Relaxed structures from a DFT study of these cases:
- the reaction Hf(hfac)* + F* + Hhfac(g) → Hf(hfac)2* + HF(g) at a top Hf atom (originally bonded to 6 F) on HfF4(100)
- the reaction Hf(hfac)2* + 2 F* → Hf vacancy + HfF2(hfac)2(g) at a top Hf atom (originally bonded to 6 F) on HfF4(100)
- the reaction Hf* + 4 F* → Hf vacancy + HfF4(g) at a top Hf atom (originally bonded to 6 F) on HfF4(100)
- the reaction Hf* + 4 F* + 2 Hhfac(g) → Hf vacancy + HfF2(hfac)2(g) + 2 HF(g) at a top Hf atom (originally bonded to 6 F) on HfF4(100)
- the etch reaction HfF4(s) + 2 Hhfac(g) → HfF2(hfac)2(g) + 2 HF(g) of bulk HfF4 (C2/c)
- a top Hf atom (originally bonded to 6 F) carrying 1 hfac (the surface has 1 F fewer) on HfF4(100)
- a top Hf atom (originally bonded to 6 F) carrying 2 hfac (the surface has 2 F fewer) on HfF4(100)

They can include metastable forms and reference structures, such as a clean host or a free molecule. Learned potentials proposed many of the starting structures, and made any amorphous part.

A slab (C10F138H2Hf32O4), relaxed in r2SCAN+rVV10 with the first 54 atoms held:
186
Lattice="12.5099 0 0 -3.1301 12.1119 0 0 0 32.5" pbc="T T F"
F 6.862 3.337 6
F -0.847 4.198 6.009
F -0.958 9.393 6
F 3.844 10.254 6.009
F 12.185 1.041 6.611
F 3.534 3.062 6.595
F 4.365 7.097 6.611
F 8.224 9.118 6.595
F 9.27 5.714 6.898
F 1.45 11.769 6.898
F 7.005 0.626 7.086
F -0.815 6.682 7.086
F 9.272 3.13 7.294
F 1.452 9.186 7.294
Hf 7.364 2.529 7.61
Hf 10.753 4.718 7.566
Hf -0.456 8.585 7.61
Hf 2.933 10.774 7.566
F 1.586 2.205 8.095
F 6.276 8.261 8.095
F 4.196 5.037 8.199
F 8.885 11.093 8.199
F 5.468 2.561 8.308
F 10.158 8.617 8.308
F 11.482 2.902 8.389
F 3.661 8.958 8.389
Hf -0.117 1.059 8.47
Hf 3.429 3.119 8.461
Hf 4.573 7.115 8.47
Hf 8.118 9.175 8.461
F 7.421 4.031 8.985
F -0.319 5.206 9.028
F -0.399 10.087 8.985
F 4.371 11.262 9.028
F 1.973 4.347 9.243
F 6.662 10.404 9.243
F 10.512 0.708 9.254
F 3.602 1.217 9.28
F 8.157 1.512 9.276
F 6.129 6.044 9.302
F 2.691 6.764 9.254
F 8.292 7.274 9.28
F 0.337 7.568 9.277
F -1.691 12.1 9.302
F 9.638 5.04 9.384
F 1.818 11.096 9.384
F 0.243 1.979 10.409
F 4.248 3.604 10.396
Hf 7.881 5.522 10.368
Hf 1.084 5.927 10.354
F 4.932 8.034 10.41
F 8.938 9.661 10.396
Hf 0.06 11.578 10.368
Hf 5.774 11.983 10.354
F 7.157 0.3 11.409
F 6.285 4.605 11.425
F 2.77 5.4 11.434
F -0.666 6.369 11.411
F -1.533 10.648 11.406
F 7.467 11.453 11.414
F 4.667 0.399 11.494
F 2.285 0.916 11.518
F 9.442 1.514 11.517
F 8.666 3.918 11.464
F 0.6 4.206 11.456
F 9.352 6.439 11.508
F 6.977 6.979 11.522
F 1.621 7.571 11.505
F 0.847 9.967 11.45
F 5.306 10.255 11.453
F 0.001 0.39 12.34
Hf 0.911 2.279 12.335
F 2.781 3.08 12.34
Hf 4.384 4.427 12.32
Hf 5.607 8.32 12.335
Hf 9.077 10.481 12.303
F 4.684 6.444 12.353
F 7.475 9.136 12.377
F 5.168 2.58 12.729
F 11.424 2.572 12.734
F 3.609 8.634 12.699
F 9.86 8.62 12.734
Hf 5.96 0.718 13.1
F 7.553 2.069 13.07
Hf 9.421 2.88 13.129
F 10.347 4.75 13.086
Hf 10.653 6.761 13.119
F -0.26 8.122 13.102
Hf 1.617 8.919 13.111
F 2.516 10.81 13.064
F -0.185 5.795 13.929
F 5.579 9.672 13.927
F -2.122 10.807 13.901
F 4.455 11.834 13.944
F 4.037 0.533 13.974
F 9.724 0.982 14.015
F 1.625 1.218 14.006
F 0.925 3.612 13.955
F 8.073 4.191 14.026
F 3.183 4.83 14.016
F 5.676 4.779 13.959
F 8.713 6.567 14.004
F 1.949 7.022 13.997
F 0.265 10.255 13.967
F 7.863 10.978 13.966
F 6.27 7.271 14.055
F 6.098 1.493 15.01
F -1.715 7.479 15.046
F 2.335 9.245 15.034
Hf 6.108 11.324 15.047
Hf -0.653 11.736 15.046
F 10.16 3.196 15.057
Hf 1.459 5.288 15.099
Hf 7.132 5.7 15.139
F 7.028 9.745 16.019
F 8.334 0.778 16.136
F -0.225 4.492 16.112
F -1.072 9.971 16.148
F -2.429 12.084 16.079
F 6.778 3.902 16.197
F 8.898 5.195 16.224
F 0.544 6.865 16.178
F 4.541 10.442 16.172
F 1.071 11.26 16.163
F 2.882 1.196 16.332
F 2.103 3.665 16.263
F 2.87 6.041 16.375
F 5.408 5.983 16.353
F 7.589 7.248 16.359
F 7.449 12.107 16.441
Hf 6.913 2.01 16.962
F 11.564 2.276 17.025
Hf 10.469 4.115 16.972
Hf -0.928 8.071 16.964
F 9.588 8.504 17.031
Hf 2.637 10.172 16.965
F 4.889 2.453 17.058
F 6.176 0.104 17.207
F 3.479 8.301 17.223
F 8.845 2.873 17.321
F 0.931 9.028 17.326
F 10.874 6.136 17.35
Hf 12.041 0.452 17.762
Hf 7.652 8.83 17.806
Hf 2.989 2.596 17.866
F 5.828 7.879 17.929
Hf 4.186 6.533 18.029
F 3.858 4.446 18.101
F 8.989 10.591 18.098
F 1.327 1.199 18.222
F 6.603 10.181 18.678
F 6.852 2.109 18.831
F 10.871 3.979 18.813
F -0.984 8.176 18.843
F 2.844 10.308 18.817
O 2.224 6.365 18.964
O 1.639 3.565 19.105
O 5.72 5.608 19.15
F 8.222 4.801 19.22
F 3.756 1.694 19.33
F 8.288 7.805 19.274
F 11.19 0.806 19.394
O 4.197 7.686 19.84
C 1.523 6.339 20.014
F 1.453 8.726 20.095
C 1.15 3.918 20.212
C 6.409 5.958 20.157
C 7.633 5.069 20.399
C 0.975 5.22 20.637
F 1.088 1.614 20.82
C 1.286 7.641 20.817
C 5.041 7.829 20.766
F 7.251 3.915 20.949
C 6.138 7.011 21.008
C 0.711 2.826 21.215
F 8.529 5.641 21.199
F 3.882 9.832 21.325
F -0.613 2.843 21.372
F 0.064 7.66 21.36
H 0.443 5.376 21.564
C 4.85 9.027 21.716
H 6.812 7.236 21.819
F 2.17 7.655 21.843
F 5.996 9.723 21.779
F 1.273 3.067 22.411
F 4.579 8.582 22.957

A slab (C10F138H2Hf32O4), relaxed in r2SCAN+rVV10 with the first 54 atoms held:
186
Lattice="12.5099 0 0 -3.1301 12.1119 0 0 0 32.5" pbc="T T F"
F 6.862 3.337 6
F -0.847 4.198 6.009
F -0.958 9.393 6
F 3.844 10.254 6.009
F 12.185 1.041 6.611
F 3.534 3.062 6.595
F 4.365 7.097 6.611
F 8.224 9.118 6.595
F 9.27 5.714 6.898
F 1.45 11.769 6.898
F 7.005 0.626 7.086
F -0.815 6.682 7.086
F 9.272 3.13 7.294
F 1.452 9.186 7.294
Hf 7.364 2.529 7.61
Hf 10.753 4.718 7.566
Hf -0.456 8.585 7.61
Hf 2.933 10.774 7.566
F 1.586 2.205 8.095
F 6.276 8.261 8.095
F 4.196 5.037 8.199
F 8.885 11.093 8.199
F 5.468 2.561 8.308
F 10.158 8.617 8.308
F 11.482 2.902 8.389
F 3.661 8.958 8.389
Hf -0.117 1.059 8.47
Hf 3.429 3.119 8.461
Hf 4.573 7.115 8.47
Hf 8.118 9.175 8.461
F 7.421 4.031 8.985
F -0.319 5.206 9.028
F -0.399 10.087 8.985
F 4.371 11.262 9.028
F 1.973 4.347 9.243
F 6.662 10.404 9.243
F 10.512 0.708 9.254
F 3.602 1.217 9.28
F 8.157 1.512 9.276
F 6.129 6.044 9.302
F 2.691 6.764 9.254
F 8.292 7.274 9.28
F 0.337 7.568 9.277
F -1.691 12.1 9.302
F 9.638 5.04 9.384
F 1.818 11.096 9.384
F 0.243 1.979 10.409
F 4.248 3.604 10.396
Hf 7.881 5.522 10.368
Hf 1.084 5.927 10.354
F 4.932 8.034 10.41
F 8.938 9.661 10.396
Hf 0.06 11.578 10.368
Hf 5.774 11.983 10.354
F 7.162 0.299 11.413
F 8.665 3.909 11.44
F 6.286 4.604 11.436
F 2.777 5.404 11.425
F -0.657 6.364 11.433
F 0.849 9.965 11.449
F -1.532 10.648 11.4
F 7.458 11.45 11.426
F 4.667 0.397 11.499
F 2.284 0.919 11.511
F 9.451 1.517 11.502
F 0.607 4.208 11.456
F 9.352 6.439 11.513
F 6.975 6.974 11.527
F 1.62 7.572 11.509
F 5.299 10.251 11.452
F -0.005 0.389 12.338
Hf 0.912 2.275 12.334
F 2.782 3.081 12.339
Hf 4.379 4.425 12.317
Hf 5.606 8.325 12.338
Hf 9.078 10.48 12.304
F 4.691 6.444 12.362
F 7.475 9.13 12.364
F 5.175 2.584 12.74
F 11.426 2.575 12.727
F 3.609 8.621 12.723
F 9.858 8.617 12.724
Hf 5.961 0.713 13.108
F 7.561 2.062 13.069
Hf 9.423 2.877 13.105
F 10.342 4.752 13.064
Hf 10.65 6.767 13.131
F -0.263 8.12 13.115
Hf 1.613 8.923 13.116
F 2.534 10.804 13.059
F 5.591 9.677 13.931
F -2.114 10.802 13.887
F 4.052 0.537 13.986
F 9.74 0.966 13.989
F 1.634 1.222 13.987
F 0.915 3.622 13.952
F 8.038 4.216 13.952
F 3.169 4.841 14.001
F 5.643 4.787 13.985
F -0.239 5.797 14.009
F 8.726 6.569 14.013
F 1.916 7.016 14.002
F 0.278 10.271 13.957
F 7.875 10.931 13.984
F 4.463 11.839 13.962
F 6.292 7.271 14.065
F 6.131 1.479 15.016
F 10.098 3.2 15.026
F 2.328 9.244 15.047
Hf 1.458 5.273 15.107
Hf 7.139 5.671 15.106
F -1.744 7.56 15.062
Hf 6.131 11.341 15.057
Hf -0.667 11.743 15.063
F -2.449 12.089 16.045
F 6.938 9.7 16.079
F -1.032 9.955 16.117
F 8.375 0.791 16.17
F 6.745 3.903 16.163
F -0.191 4.455 16.169
F 8.872 5.144 16.19
F 0.562 6.858 16.208
F 4.535 10.46 16.182
F 1.087 11.271 16.169
F 2.852 1.187 16.32
F 2.167 3.69 16.25
F 7.71 7.237 16.346
F 2.888 6.059 16.361
F 5.486 6.095 16.407
F 7.523 12.047 16.395
Hf 6.907 2.015 16.965
F 11.364 2.234 17.011
F 4.89 2.442 16.977
Hf 10.467 4.071 16.975
Hf -0.888 8.076 16.961
Hf 2.636 10.187 16.967
F 9.625 8.718 17.15
F 6.201 0.104 17.246
F 10.819 6.164 17.241
F 3.476 8.291 17.203
F 8.778 2.918 17.373
F 0.941 9.029 17.357
Hf 7.701 8.709 17.742
Hf 12.097 0.396 17.845
Hf 3.024 2.584 17.857
F 1.09 1.822 17.989
F 3.973 4.459 17.995
Hf 4.156 6.532 18.026
F 5.828 8.083 17.987
F 7.899 10.58 18.374
F -2.179 11.379 18.565
F 6.753 2.177 18.83
F 10.837 4.08 18.824
F -0.951 8.039 18.841
F 2.919 10.262 18.82
F 3.713 1.243 18.992
O 2.266 6.246 19.013
O 5.731 5.702 19.17
F 8.208 7.762 19.305
F 11.173 0.97 19.388
O 2.189 3.528 19.489
F 8.171 4.771 19.475
O 4.16 7.742 19.786
C 1.504 6.238 20.026
F 1.44 8.63 20.068
C 6.323 6.005 20.25
C 1.349 3.833 20.37
C 0.927 5.125 20.633
C 7.497 5.078 20.587
F 5.644 10.132 20.616
C 4.98 7.922 20.727
F 1.105 1.512 20.797
C 1.257 7.553 20.8
F 7.023 3.947 21.121
C 6.008 7.06 21.089
C 0.884 2.712 21.321
F 0.04 7.589 21.345
H 0.227 5.286 21.438
C 4.915 9.302 21.399
F 8.34 5.633 21.458
F 3.693 9.785 21.496
F -0.408 2.836 21.62
F 2.147 7.566 21.826
H 6.633 7.279 21.939
F 1.59 2.806 22.464
F 5.476 9.288 22.613

A slab (C10F138H2Hf32O4), relaxed in r2SCAN+rVV10 with the first 54 atoms held:
186
Lattice="12.5099 0 0 -3.1301 12.1119 0 0 0 32.5" pbc="T T F"
F 6.862 3.337 6
F -0.847 4.198 6.009
F -0.958 9.393 6
F 3.844 10.254 6.009
F 12.185 1.041 6.611
F 3.534 3.062 6.595
F 4.365 7.097 6.611
F 8.224 9.118 6.595
F 9.27 5.714 6.898
F 1.45 11.769 6.898
F 7.005 0.626 7.086
F -0.815 6.682 7.086
F 9.272 3.13 7.294
F 1.452 9.186 7.294
Hf 7.364 2.529 7.61
Hf 10.753 4.718 7.566
Hf -0.456 8.585 7.61
Hf 2.933 10.774 7.566
F 1.586 2.205 8.095
F 6.276 8.261 8.095
F 4.196 5.037 8.199
F 8.885 11.093 8.199
F 5.468 2.561 8.308
F 10.158 8.617 8.308
F 11.482 2.902 8.389
F 3.661 8.958 8.389
Hf -0.117 1.059 8.47
Hf 3.429 3.119 8.461
Hf 4.573 7.115 8.47
Hf 8.118 9.175 8.461
F 7.421 4.031 8.985
F -0.319 5.206 9.028
F -0.399 10.087 8.985
F 4.371 11.262 9.028
F 1.973 4.347 9.243
F 6.662 10.404 9.243
F 10.512 0.708 9.254
F 3.602 1.217 9.28
F 8.157 1.512 9.276
F 6.129 6.044 9.302
F 2.691 6.764 9.254
F 8.292 7.274 9.28
F 0.337 7.568 9.277
F -1.691 12.1 9.302
F 9.638 5.04 9.384
F 1.818 11.096 9.384
F 0.243 1.979 10.409
F 4.248 3.604 10.396
Hf 7.881 5.522 10.368
Hf 1.084 5.927 10.354
F 4.932 8.034 10.41
F 8.938 9.661 10.396
Hf 0.06 11.578 10.368
Hf 5.774 11.983 10.354
F 7.154 0.326 11.395
F 8.682 3.91 11.443
F 6.288 4.597 11.432
F 2.777 5.403 11.425
F -0.669 6.371 11.413
F -1.536 10.645 11.402
F 7.451 11.449 11.435
F 4.665 0.404 11.493
F 2.279 0.913 11.509
F 9.44 1.516 11.509
F 0.605 4.212 11.461
F 9.353 6.433 11.518
F 6.973 6.97 11.527
F 1.616 7.572 11.512
F 0.846 9.972 11.456
F 5.284 10.259 11.456
F -0.016 0.388 12.335
Hf 0.912 2.274 12.332
F 2.782 3.073 12.327
Hf 4.378 4.424 12.318
Hf 5.602 8.33 12.337
F 7.468 9.135 12.344
Hf 9.078 10.48 12.306
F 4.685 6.445 12.359
F 11.426 2.585 12.726
F 3.609 8.626 12.729
F 9.846 8.619 12.74
F 5.178 2.581 12.764
Hf 5.968 0.7 13.093
F 7.563 2.064 13.116
Hf 9.427 2.873 13.116
F 10.351 4.753 13.112
Hf 10.66 6.77 13.121
F -0.279 8.145 13.095
Hf 1.609 8.927 13.122
F 2.537 10.805 13.05
F 8.044 4.249 13.908
F -0.186 5.814 13.929
F -2.108 10.809 13.892
F 4.514 11.825 13.893
F 4.041 0.527 13.975
F 9.779 0.953 13.976
F 1.621 1.209 13.973
F 0.919 3.603 13.962
F 3.147 4.822 13.993
F 5.64 4.802 13.969
F 8.74 6.595 14.011
F 1.907 7.05 14.009
F 6.305 7.276 14.049
F 5.613 9.662 13.95
F 0.284 10.267 13.99
F 7.893 10.893 14.014
F 6.132 1.353 15.032
F 2.328 9.288 15.05
F 10.032 3.159 15.061
Hf 1.433 5.275 15.1
Hf 7.16 5.683 15.073
F -1.715 7.512 15.075
Hf 6.144 11.348 15.063
Hf -0.672 11.751 15.072
F 8.361 0.773 16.144
F 6.74 3.855 16.076
F -0.32 4.489 16.066
F -1.046 9.953 16.132
F 4.487 10.507 16.149
F -2.448 12.109 16.07
F 8.858 5.155 16.194
F 2.959 6.147 16.197
F 0.555 6.805 16.244
F 6.859 9.733 16.18
F 1.085 11.326 16.213
F 2.778 1.256 16.265
F 7.735 7.267 16.336
F 2.016 3.753 16.357
F 5.565 6.083 16.359
F 7.54 12.11 16.402
Hf 6.887 1.997 16.932
F 4.866 2.338 16.873
Hf 10.413 4.083 17.005
Hf -0.887 8.07 16.979
Hf 2.621 10.2 16.973
F 11.412 2.307 17.148
F 3.541 8.339 17.141
F 9.628 8.674 17.202
F 8.73 2.867 17.311
F 10.825 6.167 17.337
F 0.957 8.989 17.273
F 6.259 0.084 17.403
F 4.047 4.445 17.598
Hf 3.068 2.603 17.844
Hf 7.701 8.696 17.788
Hf 12.134 0.424 17.887
Hf 4.164 6.512 17.901
F 5.871 7.909 18.048
F 1.156 1.892 18.163
F 7.965 10.601 18.336
F -2.118 11.426 18.575
O 2.278 6.041 18.684
F 3.741 1.113 18.813
F 6.636 2.392 18.772
F 10.323 4.108 18.879
F -0.871 8.148 18.857
F 2.672 10.142 18.863
F 0.396 4.401 19.041
F 7.774 5.187 19.247
O 5.199 5.535 19.439
F 11.223 0.931 19.458
F 8.162 8 19.47
O 3.986 7.797 19.637
O 3.058 3.485 19.751
C 1.689 6.214 19.801
C 0.538 5.236 20.084
C 5.706 4.72 20.249
F -0.606 5.869 20.3
C 7.222 4.92 20.441
C 3.149 7.941 20.555
C 2.006 7.16 20.748
C 3.798 3.224 20.751
C 5.06 3.739 21.006
F 7.823 3.86 20.965
F 0.817 4.503 21.171
F 7.425 5.967 21.249
F 4.432 9.839 21.181
F 2.166 1.587 21.276
H 1.384 7.296 21.62
C 3.479 9.02 21.6
C 3.224 2.215 21.766
H 5.636 3.269 21.791
F 2.394 9.73 21.914
F 4.142 1.311 22.124
F 3.911 8.406 22.721
F 2.848 2.883 22.874

A slab (C10F138H2Hf32O4), relaxed in r2SCAN+rVV10 with the first 54 atoms held:
186
Lattice="12.5099 0 0 -3.1301 12.1119 0 0 0 32.5" pbc="T T F"
F 6.862 3.337 6
F -0.847 4.198 6.009
F -0.958 9.393 6
F 3.844 10.254 6.009
F 12.185 1.041 6.611
F 3.534 3.062 6.595
F 4.365 7.097 6.611
F 8.224 9.118 6.595
F 9.27 5.714 6.898
F 1.45 11.769 6.898
F 7.005 0.626 7.086
F -0.815 6.682 7.086
F 9.272 3.13 7.294
F 1.452 9.186 7.294
Hf 7.364 2.529 7.61
Hf 10.753 4.718 7.566
Hf -0.456 8.585 7.61
Hf 2.933 10.774 7.566
F 1.586 2.205 8.095
F 6.276 8.261 8.095
F 4.196 5.037 8.199
F 8.885 11.093 8.199
F 5.468 2.561 8.308
F 10.158 8.617 8.308
F 11.482 2.902 8.389
F 3.661 8.958 8.389
Hf -0.117 1.059 8.47
Hf 3.429 3.119 8.461
Hf 4.573 7.115 8.47
Hf 8.118 9.175 8.461
F 7.421 4.031 8.985
F -0.319 5.206 9.028
F -0.399 10.087 8.985
F 4.371 11.262 9.028
F 1.973 4.347 9.243
F 6.662 10.404 9.243
F 10.512 0.708 9.254
F 3.602 1.217 9.28
F 8.157 1.512 9.276
F 6.129 6.044 9.302
F 2.691 6.764 9.254
F 8.292 7.274 9.28
F 0.337 7.568 9.277
F -1.691 12.1 9.302
F 9.638 5.04 9.384
F 1.818 11.096 9.384
F 0.243 1.979 10.409
F 4.248 3.604 10.396
Hf 7.881 5.522 10.368
Hf 1.084 5.927 10.354
F 4.932 8.034 10.41
F 8.938 9.661 10.396
Hf 0.06 11.578 10.368
Hf 5.774 11.983 10.354
F 7.156 0.314 11.411
F 0.612 4.2 11.447
F 6.287 4.605 11.421
F 2.779 5.401 11.411
F -0.657 6.346 11.426
F -1.535 10.651 11.406
F 7.47 11.457 11.409
F 4.672 0.403 11.486
F 2.29 0.919 11.52
F 9.431 1.507 11.528
F 8.655 3.901 11.451
F 9.352 6.442 11.51
F 6.98 6.984 11.52
F 1.628 7.573 11.511
F 0.835 9.98 11.478
F 5.303 10.26 11.462
F 0.011 0.387 12.339
Hf 0.916 2.278 12.338
Hf 4.381 4.428 12.314
F 4.689 6.449 12.344
Hf 5.605 8.322 12.336
Hf 9.079 10.483 12.302
F 2.787 3.079 12.356
F 7.471 9.143 12.377
F 5.168 2.574 12.748
F 11.423 2.557 12.716
F 3.607 8.634 12.715
F 9.852 8.624 12.729
F 10.359 4.746 13.032
Hf 5.951 0.708 13.102
F 7.553 2.06 13.133
Hf 9.43 2.882 13.118
Hf 10.656 6.767 13.124
F -0.268 8.117 13.057
Hf 1.61 8.916 13.131
F 2.495 10.811 13.074
F 3.986 0.494 13.948
F 0.897 3.643 13.928
F 5.676 4.773 13.94
F -2.116 10.81 13.914
F 4.478 11.804 13.903
F 9.731 0.999 14.039
F 1.608 1.231 14.027
F 8.094 4.211 13.988
F 3.169 4.902 13.958
F -0.257 5.802 14.039
F 8.753 6.565 14.021
F 1.893 7.041 14.028
F 6.293 7.255 14.044
F 5.597 9.652 13.953
F 7.863 10.999 13.955
F 0.257 10.185 14.075
F 6.043 1.367 15.042
F 10.217 3.228 15.03
F -1.713 7.606 15.039
F 2.397 9.269 15.04
Hf 6.111 11.337 15.044
Hf 1.466 5.266 15.126
Hf 7.141 5.676 15.113
Hf -0.673 11.742 15.083
F 7.11 9.753 15.989
F 0.656 0.022 16.092
F 8.28 0.73 16.111
F 2.307 3.637 16.063
F 6.754 3.839 16.111
F -0.139 4.415 16.209
F 8.871 5.165 16.221
F 0.559 6.834 16.226
F -1.136 10.016 16.245
F 4.572 10.419 16.202
F 1.106 11.286 16.173
F 5.458 5.925 16.331
F 7.627 7.239 16.326
F 2.834 1.156 16.403
F 2.914 6.036 16.361
F 10.557 0.021 16.47
Hf 6.885 1.985 16.966
Hf 10.455 4.112 16.967
Hf -0.907 8.071 16.959
Hf 2.645 10.167 16.97
F 4.892 2.396 17.107
F 11.502 2.301 17.231
F 8.815 2.829 17.174
F 3.417 8.273 17.211
F 9.585 8.397 17.216
F 0.924 9.032 17.243
F 10.875 6.131 17.259
F 6.224 0.052 17.361
F 5.77 7.977 17.676
Hf 7.61 8.837 17.742
Hf 12.036 0.439 17.825
Hf 2.911 2.65 17.877
Hf 4.241 6.534 17.975
F 3.924 4.465 18.106
F 8.971 10.554 18.055
F 1.316 1.106 18.366
F 1.431 3.64 18.556
F 6.586 10.199 18.607
F 6.929 2.196 18.832
F 10.297 4.105 18.84
F -0.871 8.183 18.845
O 2.365 6.346 18.948
F 2.678 10.136 18.864
O 5.933 5.79 19.127
F -0.165 5.646 19.415
O 7.999 7.757 19.41
F 11.197 0.647 19.49
F 3.632 1.917 19.459
O 4.41 7.764 19.726
C 1.834 6.76 20.021
C 6.25 5.586 20.324
C 0.571 6.009 20.454
C 8.076 7.208 20.549
C 3.637 8.173 20.638
F 4.038 4.92 20.82
F 5.577 3.391 20.875
C 2.346 7.73 20.866
F 9.949 8.607 20.935
C 7.341 6.133 21.007
F 4.933 10.122 20.962
C 5.318 4.661 21.144
F 0.951 4.905 21.118
F -0.184 6.742 21.281
C 8.998 7.922 21.555
C 4.302 9.153 21.61
H 1.78 8.079 21.713
H 7.52 5.808 22.02
F 5.215 8.471 22.336
F 8.255 8.782 22.271
F 9.563 7.056 22.4
F 5.448 4.857 22.46
F 3.423 9.694 22.456

A molecule (C10F14H2HfO4), relaxed in r2SCAN+rVV10:
31
C10F14H2HfO4
Hf -1.564 -0.604 -1.225
F -1.594 -0.733 -3.115
F -3.303 -1.159 -0.721
O -0.96 -0.488 0.884
C -0.087 -1.116 1.531
C 0.243 -0.494 2.897
F 0.75 0.734 2.704
F -0.861 -0.38 3.635
F 1.139 -1.21 3.583
C 0.582 -2.272 1.119
C 0.287 -2.849 -0.105
C 0.953 -4.17 -0.511
F 0.018 -5.1 -0.727
F 1.787 -4.624 0.431
F 1.647 -3.999 -1.639
O -0.514 -2.399 -0.98
H 1.3 -2.739 1.772
O 0.443 0.288 -1.292
C 0.86 1.415 -0.927
C 2.39 1.512 -0.831
F 2.822 0.646 0.099
F 2.951 1.187 -1.997
F 2.806 2.734 -0.487
C 0.077 2.527 -0.606
C -1.304 2.456 -0.694
C -2.154 3.705 -0.432
F -2.976 3.484 0.598
F -2.893 3.986 -1.509
F -1.403 4.775 -0.146
O -1.992 1.431 -0.985
H 0.548 3.454 -0.326
